Relaxed structures from a DFT study of one NH3 molecule in organosilicate glass (SiCOH) with two methyl groups to three Si (modelled as Si27C18O45H54)

They can include metastable forms, forms that only their symmetry keeps from distorting, and reference structures, such as a clean host or a free molecule. Many lattices were held, and may come from another functional. Learned potentials proposed many of the starting structures, and made any amorphous part.

A cell of the film with one added NH3 (18 C, 57 H, 1 N, 45 O and 27 Si atoms), relaxed in r2SCAN+rVV10:
148
Lattice="12.0142 -0.9735 0.2358 -0.9962 12.2226 0.3549 0.2379 0.334 12.0871" pbc="T T T"
O 0.56 6.129 0.3
H 1.144 8.894 0.319
H 6.138 2.866 0.371
H 3.549 1.637 0.579
Si 2.045 5.544 0.574
H 7.817 2.591 0.863
O 4.153 8.807 0.962
Si 11.247 5.455 1.429
H 10.006 9.72 1.424
H 9.239 11.302 1.628
O 7.979 6.021 1.831
H -0.407 8.747 1.997
O 10.804 4.087 2.191
O 2.272 5.395 2.161
C 9.768 10.503 2.152
H 11.41 1.04 2.396
O 5.795 7.354 2.42
C -0.508 7.753 2.444
Si 4.659 8.504 2.456
H 10.707 10.923 2.525
H 9.685 1.36 2.573
Si 7.294 7.01 2.898
H 1.594 9.784 2.945
C 10.652 1.43 3.082
H 0.38 7.559 3.055
O 8.143 8.368 3.052
O 5.235 9.875 3.088
H 3.346 2.767 3.342
H 7.281 3.7 3.393
H 10.651 6.801 3.363
O 3.444 7.975 3.38
H 0.681 11.218 3.441
Si 11.019 3.176 3.528
Si 8.763 9.794 3.52
H 7.594 1.977 3.684
Si 2.06 4.85 3.677
C 1.49 10.541 3.726
O 0.539 4.307 3.817
H 2.42 11.119 3.751
H 5.772 0.315 3.929
H 4.334 4.112 3.934
H 10.618 0.783 3.964
C 3.364 3.609 4.039
O 7.531 10.769 3.977
H 1.08 2.018 4.112
C 7.342 2.927 4.166
O 7.252 6.208 4.293
Si 5.999 10.422 4.423
H 0.625 0.359 4.534
H 6.353 2.816 4.622
C 6.088 -0.353 4.737
O 10.036 3.69 4.712
O 2.231 6.1 4.714
H 2.274 0.921 4.839
C 1.225 1.223 4.842
O 9.697 9.534 4.825
Si 3.097 7.446 4.874
H 3.293 3.226 5.06
Si 8.608 3.364 5.431
O -0.294 9.03 5.405
Si 1.164 9.75 5.361
H 6.679 0.227 5.45
O 6.07 9.214 5.523
H 4.191 11.523 5.615
O 9.33 7.042 5.697
O 4.445 7.162 5.73
O 2.262 8.583 5.65
Si 7.936 6.233 5.761
Si 10.165 8.41 5.888
O 8.182 4.721 6.244
Si 0.653 1.705 6.52
O 8.749 2.162 6.5
Si 5.632 7.986 6.475
H 7.879 11.224 6.499
O 1.256 10.839 6.55
O 11.067 0.974 6.709
H 5.218 4.826 6.726
O 6.89 6.992 6.737
O 1.37 3.068 7.066
Si 9.564 1.02 7.319
H 5.623 3.194 7.302
H 1.187 6.183 7.268
H 3.966 3.79 7.423
O 9.96 9.008 7.368
C 5.016 4.085 7.503
C 7.775 11.596 7.522
O 0.979 0.493 7.562
H 2.838 5.79 7.749
H 6.714 11.617 7.786
O 5.172 8.495 7.938
H 4.034 0.201 8.036
Si 0.876 11.361 8.05
C 1.792 5.733 8.062
H 8.29 10.878 8.168
H 11.138 6.33 8.265
Si 1.215 4.017 8.387
O -0.028 10.236 8.809
O 9.61 1.445 8.896
Si 10.501 8.616 8.865
C 2.439 11.692 8.944
N 6.291 1.072 8.993
H 1.669 6.343 8.965
H 9.538 6.367 9.006
O 11.665 3.106 9.051
C 10.548 6.79 9.065
H 3.039 10.782 9.054
H 7.258 1.359 9.15
Si 5.449 4.682 9.193
H 6.185 0.137 9.384
O 5.333 6.294 9.381
Si 5.549 7.887 9.405
O 6.957 4.175 9.525
H 5.714 1.692 9.562
O 2.05 3.295 9.591
O 7.078 8.267 9.76
Si 10.425 2.468 9.874
O 9.489 9.343 9.909
H 2.238 12.105 9.935
H 10.982 6.48 10.02
O 9.434 3.683 10.283
O 4.49 4.002 10.325
O 4.568 8.603 10.471
H 7.239 11.329 10.51
H 1.489 9.111 10.644
Si 8.118 9.061 10.731
Si 3.067 3.43 10.845
Si 7.955 4.087 10.798
H 11.598 0.697 11.117
H 3.95 1.134 11.122
C 7.416 10.643 11.344
C 11.002 1.578 11.379
O 8.016 5.592 11.404
C 2.034 9.406 11.545
H 2.223 10.482 11.491
C 3.309 1.812 11.693
H 7.306 1.882 11.723
Si 3.607 8.49 11.772
H 2.352 1.309 11.868
O 2.432 4.453 11.938
H 6.472 10.482 11.877
H 10.147 1.249 11.979
H 11.614 2.241 12.002
O 8.498 8.1 11.993
H 8.118 11.132 12.025
C 7.368 2.911 12.095
O 3.37 6.908 12.063
O 10.357 6.233 12.436
Si 8.78 6.569 12.414

A cell of the film with one added NH3 (18 C, 57 H, 1 N, 45 O and 27 Si atoms), relaxed in r2SCAN+rVV10:
148
Lattice="12.0142 -0.9735 0.2358 -0.9962 12.2226 0.3549 0.2379 0.334 12.0871" pbc="T T T"
O 0.549 6.155 0.335
H 5.31 4.739 0.442
H 3.603 1.767 0.623
H 7.755 2.21 0.631
Si 2.024 5.53 0.578
O 4.144 8.824 0.947
N 5.064 4.285 1.322
Si 11.22 5.453 1.443
H 10.033 9.755 1.448
H 9.254 11.331 1.647
H 5.949 3.983 1.728
H 4.729 5.039 1.922
O 7.978 6.013 1.866
H -0.467 8.776 1.939
O 2.242 5.336 2.164
C 9.78 10.533 2.176
O 10.811 4.101 2.25
H 11.386 1.058 2.415
O 5.8 7.392 2.408
C -0.578 7.798 2.416
Si 4.649 8.529 2.442
H 9.664 1.391 2.583
H 10.711 10.957 2.562
Si 7.293 7.035 2.899
H 0.298 7.621 3.049
O 8.152 8.388 3.036
H 1.581 9.795 2.956
C 10.627 1.442 3.103
O 5.21 9.903 3.08
H 10.568 6.867 3.318
H 3.435 2.813 3.413
H 7.426 3.731 3.368
O 3.437 7.978 3.357
H 0.66 11.23 3.435
Si 8.76 9.813 3.527
Si 11.017 3.175 3.576
H 7.632 1.996 3.685
Si 2.048 4.839 3.698
C 1.473 10.562 3.729
H 2.4 11.146 3.743
H 5.776 0.347 3.913
O 0.538 4.279 3.863
H 10.58 0.779 3.973
O 7.518 10.78 3.972
H 1.081 2 4.071
C 7.389 2.959 4.144
C 3.358 3.63 4.136
H 4.319 4.157 4.145
O 7.231 6.248 4.302
Si 5.983 10.443 4.412
H 0.599 0.352 4.508
H 6.364 2.901 4.524
C 6.093 -0.316 4.723
O 2.199 6.127 4.693
H 2.25 0.899 4.829
C 1.204 1.213 4.814
O 10.052 3.689 4.777
O 9.674 9.55 4.845
Si 3.079 7.461 4.854
H 3.194 3.222 5.137
H 6.709 0.262 5.417
O -0.303 9.058 5.417
Si 1.158 9.775 5.367
Si 8.607 3.381 5.463
O 6.04 9.234 5.512
O 2.259 8.605 5.633
H 4.2 11.578 5.617
O 9.317 7.059 5.712
O 4.43 7.168 5.707
Si 7.917 6.26 5.77
Si 10.154 8.428 5.905
O 8.156 4.746 6.248
Si 0.619 1.713 6.482
Si 5.603 8.004 6.462
H 7.805 11.249 6.549
O 8.702 2.188 6.551
O 1.272 10.85 6.57
O 11.037 1.014 6.651
H 4.988 4.859 6.723
O 6.867 7.021 6.739
O 1.373 3.048 7.044
H 5.755 3.332 7.177
Si 9.564 1.05 7.338
H 1.253 6.169 7.289
O 9.953 9.017 7.389
O 0.902 0.488 7.522
H 4.028 3.576 7.471
C 5.004 4.069 7.479
C 7.759 11.629 7.574
H 2.915 5.739 7.694
O 5.127 8.514 7.919
H 6.713 11.648 7.896
H 3.931 0.364 8.046
C 1.883 5.697 8.05
Si 0.848 11.396 8.05
H 8.299 10.911 8.199
H 11.185 6.345 8.273
Si 1.28 3.99 8.378
O -0.029 10.26 8.823
O 9.692 1.454 8.909
Si 10.506 8.62 8.882
H 1.81 6.296 8.966
H 9.579 6.353 9
C 2.385 11.819 8.96
O 11.74 3.127 9.066
C 10.581 6.795 9.07
H 3.042 10.952 9.085
Si 5.455 4.685 9.162
O 5.34 6.299 9.328
Si 5.531 7.893 9.375
O 6.976 4.196 9.457
O 2.126 3.235 9.553
O 7.062 8.282 9.708
Si 10.482 2.506 9.872
O 9.487 9.32 9.936
H 2.15 12.234 9.943
H 11.012 6.485 10.027
O 9.477 3.736 10.21
O 4.506 4.057 10.324
O 4.556 8.57 10.469
H 1.481 9.059 10.626
H 7.228 11.286 10.609
Si 7.963 3.985 10.723
Si 8.103 9.009 10.727
Si 3.097 3.443 10.845
H 11.678 0.801 11.169
H 4.047 1.194 11.204
H 7.522 1.635 11.271
C 11.034 1.654 11.408
H 2.218 10.459 11.42
C 7.412 10.566 11.412
O 7.937 5.4 11.53
C 2.025 9.387 11.517
C 3.376 1.865 11.747
C 7.402 2.591 11.795
Si 3.597 8.479 11.772
H 2.435 1.337 11.935
O 2.361 4.485 11.855
O 8.448 7.966 11.93
H 6.469 10.387 11.94
H 10.176 1.286 11.98
H 11.598 2.345 12.045
H 6.348 2.696 12.069
O 3.369 6.903 12.111
H 8.117 11.024 12.111
O 10.318 6.139 12.427
Si 8.738 6.461 12.423
H 1.371 9.244 12.382

A cell of the film with one added NH3 (18 C, 57 H, 1 N, 45 O and 27 Si atoms), relaxed in r2SCAN+rVV10:
148
Lattice="12.0142 -0.9735 0.2358 -0.9962 12.2226 0.3549 0.2379 0.334 12.0871" pbc="T T T"
H 6.136 2.854 0.288
O 0.533 6.075 0.349
H 3.85 1.699 0.534
Si 2.031 5.506 0.573
H 7.812 2.576 0.785
O 4.113 8.741 0.945
Si 11.208 5.429 1.445
H 9.919 9.724 1.361
H 9.196 11.316 1.578
O 7.956 6.031 1.787
H -0.447 8.76 1.898
C 9.708 10.504 2.098
O 2.329 5.394 2.153
O 10.758 4.104 2.275
H 11.379 1.027 2.432
O 5.764 7.32 2.422
C -0.565 7.79 2.391
Si 4.628 8.469 2.439
H 10.667 10.901 2.441
H 9.663 1.366 2.635
Si 7.275 6.998 2.877
H 1.567 9.771 2.88
H 0.311 7.616 3.026
O 8.093 8.373 3.04
O 5.202 9.857 3.036
C 10.637 1.424 3.131
H 3.355 2.725 3.313
H 10.583 6.88 3.295
O 3.421 7.96 3.382
H 0.723 11.24 3.396
H 7.415 3.579 3.473
Si 8.715 9.813 3.476
Si 11.033 3.163 3.58
Si 2.099 4.822 3.658
C 1.508 10.528 3.666
H 2.461 11.067 3.676
O 0.58 4.277 3.783
H 5.731 0.327 3.877
H 7.707 1.872 3.866
H 4.371 4.056 3.896
O 7.481 10.792 3.93
H 10.607 0.775 4.012
C 3.395 3.568 4.01
H 1.063 2.028 4.138
C 7.45 2.848 4.288
O 7.264 6.174 4.262
Si 5.955 10.424 4.367
H 0.61 0.364 4.536
H 6.446 2.773 4.717
O 2.261 6.052 4.72
H 2.261 0.921 4.839
O 10.122 3.661 4.831
O 9.649 9.574 4.786
C 1.212 1.223 4.856
Si 3.081 7.426 4.873
H 3.324 3.187 5.031
C 5.024 11.86 5.031
O -0.32 9.082 5.342
Si 1.16 9.75 5.302
H 6.598 0.196 5.416
O 6.039 9.23 5.479
H 4.109 11.504 5.521
Si 8.689 3.367 5.553
O 9.321 7.074 5.648
O 2.209 8.549 5.627
Si 7.939 6.248 5.734
O 4.427 7.179 5.746
Si 10.141 8.451 5.834
O 8.213 4.76 6.268
Si 0.658 1.674 6.547
Si 5.627 8.013 6.454
O 1.289 10.845 6.484
H 7.709 11.361 6.542
O 8.828 2.25 6.713
H 4.943 4.877 6.718
O 6.888 7.02 6.694
O 11.064 0.887 6.774
O 1.35 3.044 7.107
H 5.714 3.352 7.177
O 9.945 9.038 7.323
H 1.221 6.149 7.401
Si 9.595 1.018 7.455
H 3.984 3.591 7.46
C 4.958 4.087 7.475
O 1.052 0.463 7.57
C 7.686 11.662 7.594
H 2.883 5.717 7.798
H 4.101 0.093 7.924
O 5.202 8.553 7.917
H 6.642 11.721 7.921
Si 0.925 11.313 8.003
C 1.853 5.67 8.157
H 11.069 6.302 8.197
H 8.182 10.866 8.157
Si 1.242 3.959 8.457
O 0.004 10.172 8.72
Si 10.503 8.607 8.8
H 9.477 6.386 8.949
H 3.111 10.676 8.946
C 2.523 11.596 8.867
O 9.738 1.349 9.044
C 10.498 6.783 8.999
H 1.779 6.261 9.078
O 11.709 3.088 9.155
Si 5.41 4.707 9.157
O 5.359 6.325 9.293
Si 5.574 7.912 9.373
O 6.905 4.168 9.473
O 2.075 3.171 9.627
O 7.102 8.288 9.741
O 9.528 9.361 9.868
H 2.392 12.017 9.865
Si 10.434 2.505 9.968
H 10.931 6.461 9.952
H 1.168 0.739 10.13
O 9.393 3.737 10.146
O 4.437 4.119 10.318
O 4.58 8.584 10.454
H 7.065 11.246 10.525
H 1.515 9.14 10.565
Si 7.928 4.095 10.723
Si 8.159 9.067 10.705
Si 3.093 3.41 10.873
H 10.91 10.998 10.871
H 4.081 1.163 11.087
N -0.286 12.322 11.136
H 0.33 11.515 11.225
C 7.465 10.641 11.344
O 7.973 5.596 11.356
C 2.041 9.394 11.49
H 2.276 10.463 11.476
H 11.595 1.027 11.601
H 7.309 1.877 11.632
C 10.885 1.859 11.626
C 3.492 1.829 11.725
Si 3.594 8.446 11.732
H 8.24 11.233 11.84
O 8.569 8.084 11.94
H 2.58 1.307 12.032
C 7.367 2.902 12.015
O 2.391 4.401 11.959
O 3.322 6.865 11.991
H 9.984 1.519 12.149
H 6.657 10.453 12.059
H 11.32 2.671 12.22
H 1.363 9.21 12.329
O 10.33 6.133 12.412
Si 8.769 6.543 12.371

A cell of the film with one added NH3 (18 C, 57 H, 1 N, 45 O and 27 Si atoms), relaxed in r2SCAN+rVV10:
148
Lattice="12.0142 -0.9735 0.2358 -0.9962 12.2226 0.3549 0.2379 0.334 12.0871" pbc="T T T"
O 0.49 6.416 0.266
H 6.161 2.424 0.356
H 1.333 9.169 0.393
Si 1.924 5.703 0.507
Si 8.381 6.15 0.456
H 3.062 1.762 0.691
H 7.861 2.11 0.736
O 4.355 8.707 0.978
Si 11.156 5.558 1.41
H 9.235 11.039 1.733
H 10.251 9.595 1.772
O 10.829 4.094 2.04
O 7.945 5.972 1.995
O 2.171 5.506 2.086
H -0.51 8.775 2.139
H 11.598 1.085 2.168
H 9.848 1.29 2.28
C 9.838 10.402 2.386
Si 4.74 8.483 2.522
O 5.805 7.286 2.681
C 10.788 1.406 2.831
C 11.357 6.787 2.758
H 10.663 11.011 2.759
H 7.235 3.671 3.045
H 1.53 9.774 3.004
Si 7.316 6.926 3.143
O 5.323 9.877 3.102
H 7.48 1.916 3.23
H 0.2 7.511 3.157
O 8.168 8.301 3.21
H 3.436 3.012 3.352
Si 11.012 3.151 3.358
H 10.473 6.788 3.404
O 3.419 8.081 3.369
H 0.48 11.133 3.433
Si 1.971 4.993 3.616
H 10.754 0.733 3.693
Si 8.801 9.696 3.735
C 7.242 2.844 3.762
O 0.486 4.358 3.751
C 1.348 10.551 3.75
H 2.22 11.214 3.753
H 5.773 0.242 4.016
H 1.21 2.109 3.989
C 3.358 3.862 4.036
H 4.289 4.439 3.964
O 7.585 10.713 4.145
H 6.233 2.743 4.175
H 0.787 0.453 4.453
O 9.923 3.557 4.482
O 7.323 6.12 4.505
Si 6.028 10.368 4.492
O 2.041 6.275 4.628
H 2.393 1.082 4.83
C 1.335 1.35 4.759
Si 3.029 7.531 4.845
Si 8.464 3.165 5.101
H 3.275 3.486 5.059
O 9.674 9.43 5.089
C 5.111 11.804 5.176
Si 1.116 9.786 5.412
H 6.718 0.171 5.51
O -0.266 8.94 5.529
O 6.03 9.115 5.54
O 9.37 6.871 5.739
O 4.343 7.098 5.688
O 2.31 8.711 5.677
H 4.224 11.448 5.714
O 8.588 1.823 6.021
Si 10.177 8.221 6.048
O 8.039 4.374 6.087
Si 7.986 6.019 6.062
Si 0.639 1.86 6.378
O 11.053 1.078 6.465
Si 5.551 7.873 6.453
O 1.16 10.907 6.577
H 8.067 10.956 6.654
O 6.743 6.849 6.777
H 4.915 4.83 6.861
O 1.291 3.236 6.966
Si 9.54 1.014 7.058
H 1.274 6.365 7.248
H 5.691 3.314 7.311
O 0.923 0.676 7.464
H 3.956 3.531 7.589
C 4.926 4.037 7.613
H 2.887 5.766 7.613
O 9.993 8.659 7.599
C 7.973 11.502 7.596
H 3.973 0.485 7.903
N 8.626 5.836 7.946
O 5.065 8.405 7.911
H 6.93 11.444 7.927
H 9.589 5.507 8.01
C 1.865 5.828 7.998
Si 0.834 11.568 8.03
Si 1.157 4.16 8.305
H 8.593 10.981 8.333
H 8.046 5.144 8.429
H -0.289 7.416 8.418
O 9.508 1.74 8.518
H 8.537 6.717 8.455
O 11.598 3.321 8.947
H 1.881 6.425 8.916
O -0.053 10.541 8.923
C 2.424 11.973 8.854
H 3.055 11.085 8.969
Si 10.664 8.594 9.091
Si 5.336 4.648 9.308
Si 5.536 7.859 9.368
H 3.244 0.184 9.486
O 1.944 3.387 9.511
O 5.315 6.266 9.456
C 11.236 6.899 9.521
Si 10.348 2.549 9.648
O 6.843 4.111 9.646
O 7.103 8.222 9.624
H 10.458 6.22 9.875
H -0.039 7.92 10.091
O 9.526 9.15 10.107
O 9.36 3.694 10.252
O 4.341 4.037 10.438
O 4.649 8.636 10.47
H 7.282 11.27 10.495
H 11.554 0.616 10.574
Si 8.049 8.948 10.75
H 1.678 9.471 10.714
Si 2.856 3.525 10.848
Si 7.884 3.931 10.889
C 10.931 1.42 10.982
H 3.693 1.247 11.282
C 7.377 10.559 11.321
H 10.083 0.961 11.502
H 7.325 1.607 11.462
C 2.247 9.651 11.631
H 2.56 10.7 11.633
C 2.969 1.921 11.748
H 11.522 1.976 11.719
O 7.899 5.357 11.654
H 2 1.412 11.788
O 2.173 4.615 11.842
Si 3.711 8.552 11.789
H 6.399 10.429 11.792
C 7.381 2.558 12.003
O 3.309 6.988 11.983
O 8.174 7.944 12.023
H 8.055 10.991 12.064
O 10.224 6.318 12.456

A cell of the film with one added NH3 (18 C, 57 H, 1 N, 45 O and 27 Si atoms), relaxed in r2SCAN+rVV10:
148
Lattice="12.0142 -0.9735 0.2358 -0.9962 12.2226 0.3549 0.2379 0.334 12.0871" pbc="T T T"
H 6.041 2.893 0.237
H 3.687 1.681 0.43
Si 2.004 5.575 0.456
H 1.236 8.811 0.538
H 7.71 2.548 0.719
O 4.263 8.676 0.853
H 10.032 9.647 1.239
Si 11.209 5.458 1.345
H 9.444 11.282 1.575
O 7.954 5.962 1.738
H -0.502 8.761 1.926
O 2.256 5.536 2.045
C 9.898 10.397 2.026
O 10.777 4.097 2.13
H 11.467 1.024 2.33
O 5.807 7.267 2.449
C -0.545 7.759 2.363
Si 4.708 8.447 2.377
H 10.886 10.688 2.394
H 9.741 1.367 2.452
Si 7.333 6.947 2.845
H 3.215 2.765 2.931
H 0.378 7.59 2.928
O 8.197 8.302 2.945
O 5.332 9.826 2.945
C 10.693 1.426 2.99
H 1.591 9.804 2.975
H 7.337 3.678 3.35
H 10.645 6.764 3.321
O 3.456 8.024 3.309
Si 11.047 3.173 3.45
Si 8.859 9.719 3.387
H 4.349 4.012 3.467
Si 2.104 4.863 3.521
H 0.736 11.257 3.525
H 7.651 1.956 3.634
C 3.373 3.554 3.675
O 0.575 4.346 3.698
H 5.812 0.243 3.809
C 1.532 10.551 3.772
O 7.643 10.731 3.806
H 2.478 11.103 3.777
H 10.62 0.779 3.87
H 0.993 2.03 4.106
C 7.388 2.902 4.12
O 7.359 6.152 4.24
Si 6.119 10.376 4.263
H 0.558 0.35 4.457
H 6.39 2.783 4.556
O 2.359 6.043 4.623
H 3.433 3.08 4.658
O 10.086 3.636 4.677
O 9.764 9.472 4.714
H 2.214 0.929 4.752
C 1.159 1.202 4.795
Si 3.152 7.431 4.792
C 5.213 11.809 4.943
H 6.817 0.19 5.264
Si 8.652 3.33 5.392
O 6.208 9.185 5.385
Si 1.229 9.73 5.395
O -0.25 9.062 5.472
H 4.364 11.417 5.514
O 4.526 7.194 5.621
O 2.284 8.512 5.611
Si 8.005 6.201 5.723
O 9.399 7.011 5.671
Si 10.19 8.408 5.85
H 3.962 0.418 6.162
N 4.239 1.397 6.22
O 8.243 4.69 6.214
Si 5.717 8.003 6.372
Si 0.618 1.63 6.494
O 8.76 2.126 6.468
H 7.748 11.178 6.516
O 1.413 10.786 6.617
O 11.026 0.837 6.728
H 5.15 1.416 6.676
H 4.926 5.163 6.698
O 6.945 6.981 6.672
H 3.584 1.849 6.857
O 1.316 3.009 7.031
H 5.688 3.61 7.014
H 1.095 6.126 7.144
Si 9.52 0.964 7.318
H 3.96 3.842 7.33
O 9.889 9.049 7.3
C 4.942 4.317 7.387
O 1.026 0.433 7.526
C 7.658 11.575 7.531
H 2.742 5.797 7.683
O 5.229 8.565 7.808
H 6.597 11.63 7.797
C 1.69 5.714 7.966
Si 0.883 11.286 8.085
H 10.928 6.31 8.171
H 8.141 10.849 8.191
Si 1.149 3.993 8.327
H 3.954 0.145 8.46
O -0.088 10.156 8.74
H 1.521 6.342 8.85
Si 10.407 8.619 8.799
O 9.569 1.39 8.888
H 9.342 6.415 8.938
O 11.601 3.073 8.991
C 10.371 6.792 8.983
Si 5.392 4.802 9.107
C 2.32 11.563 9.187
O 5.334 6.409 9.33
Si 5.508 8.004 9.316
H 2.929 10.659 9.285
O 6.879 4.222 9.409
O 2 3.304 9.539
O 7.004 8.412 9.749
Si 10.357 2.461 9.829
H 10.809 6.455 9.927
O 9.445 9.389 9.86
O 9.354 3.687 10.167
O 4.403 4.15 10.222
H 1.962 11.849 10.178
O 4.436 8.702 10.314
H 7.265 11.421 10.616
Si 7.878 4.099 10.679
Si 8.093 9.123 10.723
Si 3.041 3.475 10.77
H 4.029 1.225 10.939
H 1.375 9.289 10.864
H 11.569 0.779 11.145
O 7.966 5.6 11.299
C 10.933 1.641 11.373
C 7.446 10.695 11.415
C 3.398 1.856 11.57
H 7.166 1.901 11.55
Si 3.589 8.497 11.686
C 2.023 9.453 11.73
H 2.473 1.31 11.789
H 2.226 10.523 11.823
O 2.381 4.441 11.903
O 3.311 6.903 11.854
O 8.474 8.093 11.931
H 10.081 1.291 11.966
H 11.508 2.343 11.988
C 7.261 2.916 11.952
H 6.507 10.524 11.953
H 8.162 11.141 12.111
O 10.318 6.215 12.345
O 0.746 6.471 12.283
Si 8.741 6.552 12.322

A cell of the film with one added NH3 (18 C, 57 H, 1 N, 45 O and 27 Si atoms), relaxed in r2SCAN+rVV10:
148
Lattice="12.0142 -0.9735 0.2358 -0.9962 12.2226 0.3549 0.2379 0.334 12.0871" pbc="T T T"
H 2.263 1.328 0.324
O 0.526 6.12 0.391
Si 8.51 6.223 0.394
H 6.03 2.908 0.469
H 1.178 8.956 0.505
Si 2.024 5.577 0.682
N 5.046 -0.254 0.781
H 7.705 2.543 0.928
H 5.157 0.714 1.08
O 4.182 8.739 1.078
Si 11.201 5.444 1.499
H 9.948 9.736 1.469
H 3.166 11.642 1.525
H 4.775 11.427 1.604
H 9.209 11.322 1.721
O 7.987 6.038 1.918
H -0.511 8.769 2
C 9.745 10.51 2.217
O 10.779 4.094 2.305
O 2.273 5.541 2.274
H 11.431 1.055 2.501
C -0.583 7.786 2.476
O 5.787 7.292 2.592
Si 4.679 8.465 2.576
H 10.701 10.913 2.564
H 9.706 1.357 2.706
Si 7.314 6.995 3.016
H 0.317 7.629 3.08
H 1.565 9.815 3.064
C 10.68 1.436 3.2
O 8.126 8.377 3.154
O 5.302 9.845 3.155
H 3.38 2.871 3.393
H 10.584 6.834 3.406
O 3.451 8.028 3.524
Si 11.039 3.187 3.634
H 7.333 3.647 3.564
Si 8.774 9.796 3.608
H 0.66 11.255 3.569
Si 2.07 4.929 3.765
C 1.47 10.575 3.845
H 7.649 1.931 3.891
O 0.569 4.335 3.881
H 2.403 11.151 3.867
H 5.757 0.263 3.997
H 4.364 4.219 3.991
H 10.665 0.787 4.081
C 3.4 3.707 4.1
O 7.554 10.773 4.1
H 1.091 2.095 4.281
C 7.399 2.892 4.354
O 7.333 6.183 4.405
Si 6.023 10.393 4.516
H 0.677 0.426 4.704
H 6.41 2.792 4.814
O 10.088 3.693 4.848
O 2.199 6.16 4.83
O 9.736 9.532 4.89
H 2.317 1.022 4.987
C 1.261 1.302 5.007
Si 3.088 7.489 5.008
H 3.34 3.311 5.117
C 5.081 11.827 5.167
H 6.66 0.196 5.522
O -0.281 9.033 5.528
Si 1.159 9.789 5.486
Si 8.678 3.362 5.598
O 6.083 9.179 5.607
H 4.183 11.468 5.685
O 2.283 8.649 5.785
Si 7.969 6.235 5.894
O 9.337 7.084 5.867
O 4.427 7.16 5.862
Si 10.184 8.45 6.002
O 8.24 4.731 6.388
Si 5.634 7.973 6.585
Si 0.708 1.777 6.695
O 8.854 2.183 6.682
O 1.209 10.895 6.659
H 7.765 11.276 6.663
O 6.878 6.964 6.843
O 11.103 0.84 6.948
H 5.63 4.483 6.898
O 1.283 3.237 7.148
H 0.925 6.394 7.096
H 3.905 4.521 7.288
Si 9.591 0.998 7.521
O 9.991 9.117 7.456
H 4.85 3.059 7.606
C 4.878 4.155 7.622
H 2.566 6.122 7.695
C 7.695 11.632 7.695
O 1.245 0.66 7.761
C 1.506 6.017 7.942
H 4.237 -0.04 8.026
O 5.185 8.521 8.034
H 6.64 11.711 7.975
Si 0.959 11.419 8.187
H 8.165 10.87 8.323
Si 1.04 4.294 8.373
H 11.071 6.439 8.382
H 1.305 6.656 8.81
O 11.485 3.284 9.021
Si 10.488 8.749 8.976
O -0.052 10.391 8.954
H 3.097 10.537 9.008
C 2.61 11.518 8.984
O 9.63 1.416 9.095
H 9.506 6.52 9.185
C 10.526 6.925 9.197
Si 5.341 4.71 9.315
O 5.27 6.327 9.49
Si 5.527 7.914 9.513
O 6.844 4.183 9.616
O 1.894 3.787 9.651
O 7.06 8.269 9.877
Si 10.381 2.57 9.97
O 9.43 9.458 9.988
H 2.592 11.917 9.999
H 10.989 6.618 10.139
O 9.317 3.714 10.38
O 4.383 4.041 10.449
O 4.542 8.649 10.561
H 2.185 1.209 10.731
H 7.038 11.293 10.692
Si 8.092 9.089 10.837
H 1.469 9.235 10.825
Si 2.904 3.54 10.883
Si 7.838 4.101 10.891
H 11.764 0.971 11.236
H 3.851 1.295 11.327
C 2.866 1.766 11.383
C 11.111 1.815 11.483
O 7.906 5.608 11.506
C 7.333 10.62 11.505
C 2.049 9.482 11.719
H 2.276 10.552 11.698
H 7.129 1.909 11.762
Si 3.597 8.511 11.87
H 10.31 1.443 12.132
H 11.69 2.55 12.052
O 3.318 6.923 12.09
O 8.546 8.099 12.055
H 6.439 10.398 12.095
H 8.045 11.161 12.135
C 7.242 2.918 12.173
O 2.434 4.432 12.166
O 10.31 6.148 12.48
